Relaxed structures from a DFT study of interstitial H in amorphous In-Ga-Zn oxide (In:Ga:Zn = 2:1:1)

They can include metastable forms and reference structures, such as a clean host or a free molecule. Learned potentials proposed many of the starting structures, and made any amorphous part.

A periodic cell (Ga18HIn36O99Zn18, charge +1), relaxed in r2SCAN:
172
Lattice="12.999 0 0 0 12.999 0 0 0 12.999" pbc="T T T"
O 4.298 7.573 0.003
Zn 0.818 1.087 0.101
O 1.382 2.924 0.061
O 7.576 7.268 0.052
In 7.463 9.322 0.075
O 5.517 9.98 0.05
In 6.556 0.439 0.266
In 10.266 4.605 0.272
O 9.556 9.47 0.342
O 7.857 11.747 0.397
O 0.675 10.242 0.463
In 3.452 2.502 0.669
In 0.542 4.685 0.79
O 8.313 4.871 0.751
O 10.783 12.259 0.776
In 6.499 3.653 0.939
In 2.318 11.678 0.875
In 10.529 1.292 0.957
O 4.524 4.319 1.138
In 0.061 8.15 1.087
O 5.328 1.647 1.396
O 11.71 3.32 1.426
O 12.276 6.207 1.513
O 8.463 0.986 1.725
Ga 7.983 6.487 1.655
O 0.641 12.826 1.652
Zn 3.766 8.053 1.77
Zn 5.473 10.742 1.815
In 12.215 11.172 1.787
O 1.893 7.789 2.038
O 3.804 11.805 2.232
Ga 8.302 12.121 2.186
O 9.634 6.881 2.344
O 11.77 9.166 2.333
O 7.506 9.026 2.372
In 9.658 9.042 2.389
O 1.629 4.807 2.721
O 2.893 1.946 2.765
O 6.558 12.036 2.804
O 7.306 3.777 2.909
O 6.615 6.486 2.912
O 10.944 1.299 3.042
O 4.755 9.179 2.985
Zn 4.713 0.736 3.061
O 9.571 11.184 3.106
Zn 1.348 0.715 3.193
Ga 11.816 2.91 3.241
In 11.313 6.266 3.384
Ga 1.738 6.559 3.402
In 8.126 2.001 3.547
Ga 6.294 8.271 3.573
Ga 2.101 3.347 3.722
Zn 3.71 10.85 3.899
O 12.356 11.273 3.933
O 0.443 2.394 4.027
O 11.142 4.344 4.085
Ga 6.962 5.096 4.132
O 0.13 6.867 4.226
O 6.204 1.474 4.319
In 10.752 12.72 4.405
O 3.192 6.854 4.457
O 9.783 8.79 4.549
O 8.625 0.158 4.654
O 1.886 12.694 4.674
O 4.48 12.466 4.765
Zn 11.43 9.7 4.948
Zn 8.879 10.522 4.954
In 6.539 12.419 5.015
O 9.165 2.795 5.193
O 2.686 9.908 5.179
O 2.804 3.681 5.349
O 5.613 4.594 5.276
O 8.247 5.764 5.319
O 5.919 7.838 5.34
O 7.057 10.392 5.35
In 0.893 11.004 5.32
Zn 3.82 5.322 5.429
Zn 5.56 2.698 5.654
O 10.948 6.478 5.797
Zn 9.224 7.451 5.82
Ga 3.189 0.227 5.934
O 10.434 11.201 5.929
O 11.771 0.538 6.042
Zn 0.053 1.955 5.973
In 10.16 4.451 5.981
Ga 12.704 7.099 6.002
In 3.8 8.248 5.982
O 12.795 8.957 6.104
H 3.016 10.974 6.414
In 8.546 1.329 6.476
Zn 6.758 6.489 6.546
O 4.312 1.525 6.749
O 1.64 1.227 6.888
Ga 6.748 9.496 6.92
O 12.003 3.335 7.046
Zn 2.764 2.791 7.102
O 3.007 11.712 7.094
O 7.103 12.812 7.072
O 6.932 2.479 7.16
O 0.727 6.194 7.176
O 3.812 6.362 7.167
O 8.003 8.093 7.279
O 0.16 11.417 7.264
Ga 11.346 12.168 7.339
O 4.993 9.342 7.369
O 9.86 0.547 7.847
O 9.128 4.388 7.79
O 2.416 8.835 7.839
Zn 0.598 9.544 7.827
O 6.399 5.425 8.071
Zn 11.285 1.939 8.231
Ga 7.369 3.889 8.221
In 5.72 0.951 8.364
In 0.032 4.677 8.443
O 2.551 4.066 8.514
In 2.275 6.886 8.543
O 7.368 10.372 8.547
In 1.306 12.867 8.491
In 4.516 4.839 8.61
O 10.428 11.01 8.636
In 3.714 10.341 8.714
In 8.573 12.107 8.677
O 12.252 0.278 8.999
O 5.296 2.93 9.2
O 11.242 5.466 9.21
O 4.799 12.137 9.26
In 8.353 8.698 9.423
Ga 9.698 4.481 9.58
O 12.948 9.177 9.556
O 7.328 0.388 9.81
O 2.53 1.035 9.769
O 10.441 2.721 9.821
O 0.356 3.141 9.839
Ga 11.298 9.873 9.77
O 2.009 11.31 9.781
O 0.869 6.194 9.902
O 7.939 3.637 9.982
Zn 5.338 7.554 10.024
O 3.953 6.26 10.083
O 10.281 8.387 10.104
O 7.172 7.262 10.287
O 4.923 9.45 10.349
In 2.331 2.985 10.384
In 6.288 11.262 10.547
Ga 11.6 12.833 10.673
In 11.454 6.717 10.819
In 8.659 1.807 10.866
O 9.758 12.911 10.924
Zn 5.879 3.235 10.998
In 3.459 12.641 11.009
O 2.421 8.456 11.133
O 8.04 10.213 11.095
O 9.465 5.591 11.238
O 11.785 11.036 11.198
In 11.937 2.945 11.299
In 1 10.026 11.251
Ga 1.45 6.944 11.468
Ga 7.672 6.058 11.644
O 3.88 3.38 11.657
O 12.297 0.987 11.947
O 6.182 4.987 11.924
O 5.37 12.584 11.855
O 12.831 7.798 12.018
Ga 4.051 9.188 12.042
O 11.995 4.882 12.11
O 3.005 10.774 12.152
O 7.046 2.244 12.287
In 9.668 11.238 12.278
O 9.997 2.61 12.448
In 4.133 5.52 12.431
O 2.018 5.714 12.651
O 2.688 0.531 12.812

A periodic cell (Ga18HIn36O99Zn18, charge +1), relaxed in HSE06:
172
Lattice="12.999 0 0 0 12.999 0 0 0 12.999" pbc="T T T"
O 7.617 7.268 0.048
O 5.529 9.969 0.049
Zn 0.811 1.082 0.113
In 7.462 9.313 0.077
In 6.533 0.455 0.234
In 10.212 4.502 0.233
O 1.361 2.899 0.32
O 9.521 9.52 0.358
O 0.682 10.253 0.422
O 7.854 11.816 0.399
In 3.438 2.503 0.685
In 0.543 4.711 0.799
O 8.306 4.861 0.772
O 10.811 12.29 0.761
In 2.326 11.683 0.85
In 10.496 1.298 1.01
In 6.494 3.649 0.952
O 4.534 4.311 1.119
In 0.073 8.166 1.061
O 5.325 1.644 1.382
O 11.605 3.305 1.451
O 12.328 6.23 1.526
Ga 8.015 6.493 1.655
O 0.667 12.799 1.663
O 8.471 1.012 1.777
Zn 3.756 8.041 1.757
Zn 5.466 10.736 1.817
In 12.228 11.187 1.774
O 1.883 7.804 2.037
O 11.763 9.199 2.248
O 3.787 11.777 2.22
Ga 8.28 12.147 2.197
O 9.65 6.902 2.363
O 7.517 9.011 2.372
In 9.668 9.061 2.392
O 1.629 4.834 2.738
O 2.926 1.943 2.795
O 6.549 12.033 2.819
O 7.298 3.765 2.916
O 6.637 6.478 2.899
O 4.757 9.165 2.968
Zn 4.723 0.743 3.066
O 10.977 1.271 3.074
O 9.554 11.204 3.101
Zn 1.374 0.72 3.192
Ga 11.814 2.898 3.25
In 11.327 6.237 3.353
Ga 1.712 6.586 3.408
In 8.116 2.009 3.581
Ga 6.29 8.256 3.551
Ga 2.102 3.357 3.699
Zn 3.702 10.85 3.9
O 12.342 11.251 3.941
O 0.451 2.401 4.02
O 11.157 4.339 4.097
Ga 6.965 5.097 4.128
O 0.1 6.885 4.224
O 6.208 1.472 4.335
In 10.748 12.71 4.425
O 3.16 6.88 4.47
O 9.786 8.807 4.549
O 8.622 0.166 4.676
O 1.89 12.686 4.678
O 4.482 12.462 4.761
Zn 8.872 10.532 4.933
Zn 11.416 9.709 5.02
In 6.532 12.426 5.028
O 9.147 2.803 5.224
O 2.675 9.915 5.189
O 2.824 3.692 5.313
O 5.616 4.596 5.264
O 8.238 5.767 5.32
O 5.91 7.845 5.316
In 0.888 11.011 5.308
Zn 3.824 5.339 5.401
O 7.063 10.421 5.381
Zn 5.56 2.702 5.662
O 10.937 6.464 5.819
Zn 9.225 7.449 5.809
Ga 3.196 0.211 5.936
O 10.421 11.213 5.945
Zn 0.055 1.947 5.971
In 10.179 4.449 5.977
Ga 12.687 7.085 6.004
In 3.808 8.261 5.974
O 11.762 0.537 6.056
O 12.782 8.934 6.137
H 2.999 10.968 6.413
In 8.524 1.325 6.487
Zn 6.754 6.511 6.535
O 4.32 1.509 6.743
O 1.644 1.216 6.886
Ga 6.754 9.516 6.935
Zn 2.771 2.787 7.036
O 12.015 3.337 7.064
O 3.85 6.37 7.148
O 3.01 11.701 7.092
O 7.087 12.829 7.082
O 6.926 2.491 7.19
O 0.72 6.165 7.158
O 0.165 11.408 7.249
O 7.995 8.108 7.281
O 4.998 9.345 7.363
Ga 11.349 12.167 7.351
O 9.84 0.555 7.848
O 9.177 4.41 7.793
Zn 0.609 9.533 7.837
O 2.429 8.82 7.851
O 6.423 5.412 8.055
Zn 11.276 1.926 8.216
Ga 7.433 3.913 8.185
In 5.715 0.956 8.377
O 2.603 4.073 8.442
In 0.022 4.693 8.463
In 2.297 6.851 8.486
In 1.302 12.849 8.476
In 4.553 4.839 8.591
O 7.38 10.381 8.559
O 10.421 11.017 8.644
In 3.72 10.339 8.704
In 8.571 12.117 8.685
O 12.25 0.26 8.985
O 5.19 2.889 9.243
O 11.256 5.468 9.272
O 4.807 12.126 9.259
In 8.348 8.711 9.428
Ga 9.716 4.466 9.591
O 12.946 9.226 9.575
O 2.529 0.998 9.745
O 7.33 0.394 9.807
O 10.468 2.723 9.826
Ga 11.286 9.884 9.79
O 2.02 11.304 9.768
O 0.431 3.197 9.869
O 7.95 3.609 9.949
O 0.924 6.195 9.854
Zn 5.332 7.558 10.018
O 3.971 6.245 10.053
O 10.268 8.392 10.103
In 2.441 2.966 10.247
O 7.173 7.277 10.283
O 4.911 9.448 10.346
In 6.276 11.25 10.55
Ga 11.595 12.831 10.667
In 8.659 1.796 10.856
In 11.38 6.713 10.878
O 9.755 12.916 10.915
Zn 5.868 3.237 11.002
In 3.457 12.633 11
O 8.021 10.224 11.108
O 9.438 5.571 11.241
O 2.402 8.456 11.184
In 1.024 10.038 11.239
O 11.743 11.045 11.21
In 11.977 2.933 11.274
Ga 1.434 6.93 11.436
Ga 7.649 6.07 11.637
O 3.828 3.378 11.676
O 5.366 12.582 11.836
O 12.361 0.993 11.879
O 6.17 4.994 11.907
O 12.804 7.739 12.012
Ga 4.051 9.182 12.041
O 11.96 4.836 12.142
O 3.023 10.781 12.141
O 7.049 2.256 12.288
In 9.653 11.274 12.294
O 9.997 2.539 12.429
In 4.115 5.508 12.427
O 2.006 5.706 12.627
O 2.682 0.532 12.791
O 4.303 7.56 12.99

A periodic cell (Ga18HIn36O99Zn18, charge +1), relaxed in r2SCAN:
172
Lattice="12.999 0 0 0 12.999 0 0 0 12.999" pbc="T T T"
O 7.564 7.276 0.048
Zn 0.848 1.116 0.109
In 7.435 9.345 0.071
In 10.202 4.592 0.169
O 5.435 9.895 0.21
In 6.541 0.393 0.298
O 1.378 2.926 0.361
O 9.538 9.46 0.363
O 7.853 11.688 0.4
O 0.665 10.305 0.533
In 3.449 2.559 0.701
In 0.526 4.736 0.801
O 8.296 4.874 0.765
O 10.81 12.259 0.811
In 10.535 1.292 0.917
In 6.519 3.649 0.892
In 2.29 11.715 0.947
O 4.564 4.376 1.118
In 0.14 8.247 1.136
O 5.338 1.678 1.405
O 11.652 3.366 1.392
Zn 4.069 7.69 1.474
O 12.493 6.329 1.648
Ga 8.032 6.506 1.642
O 8.449 0.94 1.69
O 0.657 12.883 1.734
In 12.222 11.23 1.913
Zn 5.48 10.54 2.032
O 2.106 7.965 2.118
Ga 8.322 12.081 2.175
O 9.708 6.888 2.278
O 7.527 8.994 2.428
In 9.699 9.046 2.406
O 11.816 9.214 2.396
O 3.497 11.168 2.539
O 1.711 4.901 2.714
O 2.948 2.037 2.833
O 6.548 11.974 2.752
O 7.312 3.703 2.889
O 6.692 6.419 2.93
O 4.793 8.791 2.863
O 10.851 1.363 3.061
O 9.614 11.187 3.109
Zn 1.357 0.823 3.228
Zn 4.775 1.236 3.223
Ga 11.778 2.964 3.196
Zn 2.93 9.363 3.309
H 3.74 11.771 3.35
In 11.35 6.321 3.422
Ga 1.752 6.607 3.431
In 8.25 1.988 3.516
Ga 6.371 8.156 3.633
Ga 2.089 3.442 3.729
O 0.414 2.515 4.002
O 11.057 4.376 4.032
Ga 7.061 5.018 4.131
O 12.469 11.346 4.064
O 0.171 6.937 4.283
O 6.301 1.527 4.413
O 4.398 12.597 4.435
In 10.764 12.74 4.441
O 3.196 6.931 4.502
O 8.614 0.144 4.623
O 9.877 8.798 4.563
O 1.75 0.125 4.918
In 6.467 12.376 4.902
Zn 11.54 9.769 5.025
Zn 8.913 10.496 4.957
O 2.415 9.707 5.051
O 9.057 2.846 5.252
O 2.879 3.77 5.311
O 5.671 4.623 5.283
O 8.286 5.771 5.318
O 7.081 10.399 5.307
Zn 3.897 5.408 5.427
O 5.967 7.883 5.418
In 1.114 11.236 5.505
Zn 5.56 2.748 5.718
O 10.962 6.444 5.782
Zn 9.283 7.47 5.841
Ga 3.347 0.127 5.868
Zn 0.019 1.977 5.944
In 10.191 4.442 5.99
O 10.408 11.235 5.954
O 11.688 0.607 6.1
Ga 12.695 7.08 6.07
In 3.696 8.325 6.078
O 12.618 8.875 6.319
In 8.434 1.305 6.438
Zn 6.804 6.463 6.54
O 4.26 1.526 6.704
Ga 6.699 9.426 6.826
Zn 2.701 2.829 6.983
O 11.888 3.39 7.022
O 6.971 12.804 6.987
O 2.753 11.889 7.104
O 6.864 2.48 7.25
O 0.738 6.12 7.19
O 3.857 6.424 7.178
O 1.298 1.629 7.298
O 8.015 8.082 7.271
O 4.928 9.528 7.255
O 0.072 11.415 7.329
Ga 11.309 12.185 7.383
O 9.746 0.564 7.845
O 9.158 4.496 7.822
O 2.379 8.819 7.879
Zn 0.55 9.538 7.874
O 6.426 5.398 8.067
Zn 11.24 1.917 8.17
Ga 7.462 3.916 8.175
In 5.655 0.955 8.373
O 2.561 4.177 8.419
In 0.036 4.595 8.425
In 2.255 6.833 8.544
O 7.301 10.324 8.502
In 8.481 12.048 8.519
In 1.291 12.911 8.484
In 4.546 4.862 8.568
In 3.611 10.49 8.57
O 10.358 11.022 8.656
O 12.176 0.291 9.021
O 11.286 5.451 9.233
O 4.981 2.837 9.271
O 4.74 12.195 9.251
In 8.32 8.681 9.419
Ga 9.724 4.495 9.609
O 12.887 9.141 9.609
O 7.311 0.308 9.761
O 10.466 2.738 9.808
Ga 11.249 9.891 9.773
O 1.964 11.29 9.808
O 2.407 0.951 9.948
O 0.474 3.253 9.946
O 7.88 3.518 9.932
O 0.828 6.29 9.962
O 3.921 6.231 10.066
O 10.259 8.378 10.106
In 2.523 2.947 10.154
Zn 5.244 7.61 10.163
O 7.098 7.272 10.279
O 4.878 9.533 10.327
In 6.287 11.277 10.454
In 11.63 6.803 10.718
Ga 11.591 12.864 10.71
In 8.662 1.751 10.833
Zn 5.924 3.177 10.932
O 9.768 12.939 11.045
O 8.004 10.189 11.092
In 3.452 12.608 11.078
O 9.395 5.545 11.204
O 2.424 8.524 11.221
O 11.766 11.05 11.204
In 11.973 2.979 11.282
In 0.955 10.048 11.271
Ga 1.495 6.991 11.522
Ga 7.631 6.077 11.619
O 3.834 3.344 11.687
O 6.202 4.922 11.861
O 5.382 12.504 11.877
O 12.309 1.025 11.988
Ga 4.047 9.27 12.025
O 11.987 4.941 12.133
O 12.879 7.865 12.081
O 2.983 10.826 12.235
O 7.036 2.18 12.267
In 4.126 5.412 12.293
In 9.683 11.22 12.301
O 9.986 2.605 12.408
O 2.054 5.793 12.742
O 4.456 7.474 12.681
O 2.74 0.537 12.947

A periodic cell (Ga18HIn36O99Zn18, charge +1), relaxed in HSE06:
172
Lattice="12.999 0 0 0 12.999 0 0 0 12.999" pbc="T T T"
Zn 0.847 1.117 0.125
O 7.595 7.287 0.053
In 7.429 9.348 0.066
In 10.183 4.495 0.209
O 5.445 9.906 0.195
In 6.53 0.411 0.276
O 1.371 2.934 0.372
O 9.502 9.498 0.377
O 7.854 11.75 0.404
O 0.678 10.299 0.497
In 3.444 2.566 0.679
In 0.54 4.749 0.795
O 8.303 4.876 0.783
O 10.84 12.267 0.803
In 6.507 3.67 0.897
In 2.303 11.717 0.922
In 10.51 1.274 0.973
O 4.551 4.375 1.07
In 0.126 8.243 1.094
O 5.331 1.681 1.385
O 11.621 3.337 1.42
Zn 4.007 7.662 1.464
Ga 8.054 6.519 1.646
O 8.461 0.958 1.739
O 12.512 6.326 1.651
O 0.687 12.86 1.732
In 12.243 11.23 1.9
Zn 5.481 10.525 2.029
O 2.076 7.961 2.119
Ga 8.299 12.098 2.193
O 9.712 6.912 2.311
O 11.804 9.23 2.315
O 7.522 8.99 2.433
In 9.697 9.066 2.412
O 3.484 11.16 2.523
O 1.706 4.909 2.72
O 2.946 2.05 2.814
O 4.779 8.772 2.834
O 6.538 11.966 2.767
O 7.294 3.706 2.886
O 6.7 6.416 2.914
O 10.924 1.315 3.073
O 9.598 11.197 3.104
Zn 1.36 0.834 3.228
Zn 4.767 1.219 3.206
Ga 11.782 2.944 3.218
Zn 2.932 9.348 3.317
H 3.719 11.755 3.321
In 11.353 6.293 3.406
Ga 1.723 6.612 3.438
In 8.201 1.993 3.541
Ga 6.352 8.142 3.613
Ga 2.091 3.445 3.724
O 0.424 2.518 4.012
O 11.073 4.366 4.043
Ga 7.045 5.026 4.126
O 12.462 11.322 4.06
O 0.14 6.94 4.28
O 6.285 1.527 4.406
O 4.409 12.596 4.441
O 3.163 6.94 4.514
In 10.768 12.729 4.45
O 8.611 0.148 4.626
O 9.877 8.818 4.564
O 1.78 0.09 4.89
Zn 8.908 10.511 4.946
In 6.463 12.386 4.914
O 2.418 9.705 5.058
Zn 11.527 9.778 5.08
O 9.086 2.824 5.238
O 2.88 3.764 5.302
O 5.661 4.62 5.268
O 8.272 5.769 5.311
O 7.083 10.427 5.334
Zn 3.886 5.408 5.421
O 5.957 7.888 5.397
In 1.12 11.238 5.488
Zn 5.574 2.746 5.729
O 10.945 6.426 5.785
Zn 9.277 7.469 5.823
Ga 3.355 0.124 5.87
Zn 0 1.998 5.967
In 10.184 4.433 5.989
O 10.403 11.248 5.965
O 11.686 0.605 6.1
Ga 12.674 7.061 6.069
In 3.702 8.326 6.083
O 12.602 8.847 6.346
In 8.465 1.295 6.437
Zn 6.805 6.475 6.538
O 4.278 1.515 6.71
Ga 6.704 9.442 6.832
Zn 2.714 2.821 6.981
O 6.992 12.814 6.991
O 11.883 3.407 7.056
O 2.767 11.886 7.102
O 6.907 2.473 7.23
O 0.733 6.092 7.164
O 3.875 6.419 7.173
O 1.325 1.594 7.256
O 8.005 8.097 7.269
O 4.936 9.512 7.264
O 0.089 11.412 7.304
Ga 11.326 12.186 7.388
O 9.165 4.465 7.818
O 9.755 0.566 7.851
O 2.399 8.808 7.887
Zn 0.566 9.529 7.871
O 6.44 5.385 8.056
Zn 11.251 1.914 8.19
Ga 7.462 3.9 8.187
In 5.686 0.956 8.366
O 2.631 4.146 8.424
In 12.98 4.666 8.467
In 2.275 6.806 8.496
O 7.315 10.338 8.51
In 8.496 12.056 8.528
In 1.309 12.911 8.467
In 4.576 4.858 8.59
In 3.624 10.501 8.554
O 10.369 11.027 8.664
O 12.193 0.272 9.015
O 4.764 12.195 9.239
O 5.106 2.853 9.254
O 11.249 5.484 9.292
In 8.312 8.704 9.417
Ga 9.716 4.468 9.607
O 12.917 9.222 9.625
O 7.332 0.314 9.759
O 10.48 2.732 9.832
Ga 11.257 9.896 9.791
O 1.998 11.32 9.801
O 2.445 0.973 9.909
O 0.453 3.282 9.932
O 7.935 3.534 9.943
O 0.887 6.257 9.894
O 3.958 6.231 10.064
O 10.235 8.404 10.116
In 2.478 2.961 10.154
Zn 5.261 7.623 10.16
O 7.118 7.285 10.282
O 4.857 9.533 10.329
In 6.279 11.279 10.456
Ga 11.592 12.855 10.704
In 8.668 1.741 10.84
In 11.394 6.751 10.872
Zn 5.935 3.186 10.953
O 9.774 12.94 11.042
O 7.979 10.204 11.104
In 3.463 12.631 11.056
O 9.409 5.567 11.231
O 11.743 11.056 11.222
In 11.982 2.955 11.289
O 2.36 8.528 11.326
In 0.984 10.098 11.253
Ga 1.413 6.979 11.473
Ga 7.63 6.095 11.629
O 3.814 3.356 11.655
O 12.363 1.017 11.936
O 6.211 4.936 11.872
O 5.386 12.532 11.852
Ga 4.036 9.269 12.027
O 12.78 7.765 12.07
O 11.947 4.882 12.172
O 3.006 10.852 12.216
O 7.052 2.195 12.28
In 4.107 5.425 12.255
In 9.673 11.247 12.318
O 9.991 2.544 12.427
O 2.028 5.793 12.693
O 4.456 7.476 12.679
O 2.741 0.543 12.93

A periodic cell (Ga18HIn36O99Zn18, charge +1), relaxed in r2SCAN:
172
Lattice="12.999 0 0 0 12.999 0 0 0 12.999" pbc="T T T"
In 9.947 4.854 0.007
O 4.321 7.604 0.02
O 5.559 9.985 0.076
In 6.633 0.443 0.151
Zn 0.823 1.235 0.218
O 9.566 9.491 0.338
O 7.864 11.725 0.409
In 3.478 2.571 0.52
O 0.707 10.3 0.54
In 0.562 4.669 0.764
In 10.688 1.31 0.855
In 2.36 11.747 0.95
O 10.795 12.249 0.896
In 6.51 3.616 0.992
O 4.553 4.335 1.092
O 8.23 4.863 1.059
O 5.347 1.658 1.227
In 0.129 8.197 1.154
O 12.214 2.966 1.379
O 8.529 0.988 1.615
O 12.479 6.239 1.598
Ga 7.935 6.662 1.687
O 0.674 12.897 1.717
Zn 3.818 8.065 1.802
Zn 5.496 10.741 1.827
In 12.296 11.221 1.879
O 9.745 6.855 2.147
O 1.958 7.791 2.052
Ga 8.364 12.16 2.172
O 7.596 8.698 2.352
In 9.731 9.024 2.36
O 11.838 9.217 2.428
O 3.864 11.875 2.356
O 2.831 1.962 2.597
Zn 4.529 0.746 2.72
O 1.667 4.752 2.719
O 6.631 11.966 2.822
O 6.565 6.387 2.944
O 4.844 9.187 2.997
O 10.811 1.402 3.08
O 7.15 3.461 3.066
Ga 11.978 2.881 3.197
O 9.553 11.154 3.156
Zn 1.383 0.68 3.316
In 11.333 6.235 3.35
In 8.667 2.108 3.394
Ga 1.748 6.527 3.373
Ga 6.296 8.189 3.629
Ga 2.176 3.309 3.717
O 11.103 4.275 3.939
Zn 3.773 10.822 4.04
O 12.498 11.353 4.037
O 0.514 2.359 4.125
Ga 7.013 4.979 4.095
O 0.156 6.806 4.247
O 5.529 1.293 4.336
O 3.229 6.796 4.409
In 10.745 12.675 4.397
O 8.55 0.281 4.543
O 9.948 8.688 4.505
O 2.13 12.651 4.686
Zn 11.605 9.701 4.814
H 4.987 0.685 4.88
O 2.585 9.676 4.977
Zn 8.966 10.311 5.014
In 6.671 12.222 4.955
O 9.208 2.831 5.235
O 8.288 5.739 5.235
O 3.011 3.542 5.314
O 5.67 4.649 5.32
O 7.133 10.2 5.323
O 4.652 12.009 5.317
Zn 3.83 5.301 5.414
O 5.903 7.841 5.422
Zn 5.392 2.769 5.64
In 1.106 11.028 5.552
O 10.979 6.399 5.782
Zn 9.28 7.402 5.81
O 10.398 11.196 5.913
O 11.682 0.556 6.033
Zn 12.997 1.94 6.036
In 10.217 4.435 5.998
Ga 12.715 7.072 6.006
In 3.691 8.203 6.005
Ga 3.254 0.02 6.151
O 12.748 8.905 6.162
In 8.541 1.346 6.441
Zn 6.772 6.339 6.482
O 4.261 1.454 6.823
Ga 6.686 9.274 6.861
O 1.54 1.25 6.953
O 6.871 2.459 7.015
O 7.149 12.792 6.982
O 11.938 3.343 7.063
O 3.717 6.312 7.136
Zn 2.717 2.742 7.152
O 0.699 6.164 7.22
O 8.072 8.011 7.249
O 0.007 11.388 7.342
O 2.611 11.698 7.251
Ga 11.279 12.17 7.331
O 5.003 8.997 7.637
O 9.049 4.368 7.754
O 2.333 8.828 7.84
O 9.82 0.561 7.863
Zn 0.487 9.511 7.877
O 6.367 5.419 8.083
Ga 7.259 3.819 8.192
In 5.731 0.937 8.326
Zn 11.247 1.946 8.296
In 12.976 4.663 8.454
O 7.305 10.31 8.453
In 8.496 12.049 8.538
O 2.515 4.042 8.564
In 4.467 4.86 8.646
In 2.228 6.88 8.573
In 3.604 10.415 8.622
In 1.264 12.865 8.554
O 10.358 11.022 8.655
O 12.216 0.329 9.069
O 5.397 2.971 9.105
O 11.186 5.502 9.197
O 4.762 12.172 9.174
In 8.388 8.726 9.359
Ga 9.62 4.517 9.528
Zn 5.213 7.84 9.478
O 12.89 9.169 9.636
O 7.35 0.348 9.748
Ga 11.264 9.945 9.814
O 2.473 1.055 9.855
O 10.423 2.784 9.864
O 0.262 3.184 9.87
O 7.904 3.576 9.926
O 1.955 11.33 9.919
O 0.773 6.272 9.977
O 3.924 6.415 9.97
O 10.283 8.419 10.126
O 6.988 7.468 10.164
O 4.83 9.602 10.338
In 6.262 11.261 10.449
In 2.227 2.995 10.486
In 11.643 6.847 10.684
Ga 11.605 12.919 10.748
In 8.672 1.824 10.838
Zn 5.921 3.27 10.95
O 8.069 10.276 11.039
In 3.433 12.63 11.034
O 9.791 0.042 11.125
O 9.246 5.643 11.117
O 2.44 8.506 11.16
O 11.746 11.103 11.237
In 0.995 10.04 11.337
In 11.896 3.057 11.381
Ga 7.477 6.235 11.434
Ga 1.497 7.002 11.526
O 3.943 3.451 11.55
O 6.163 5.04 11.831
O 5.385 12.59 11.79
Ga 4.083 9.21 12.039
O 12.256 1.069 12.065
O 12.892 7.893 12.081
O 7.091 2.282 12.249
O 11.851 5.033 12.166
O 3.045 10.796 12.272
In 9.693 11.279 12.315
In 4.181 5.584 12.393
O 10.004 2.77 12.525
O 2.059 5.725 12.648
O 1.436 3.018 12.708
O 2.692 0.574 12.86
O 7.621 7.269 12.963
In 7.492 9.33 12.976
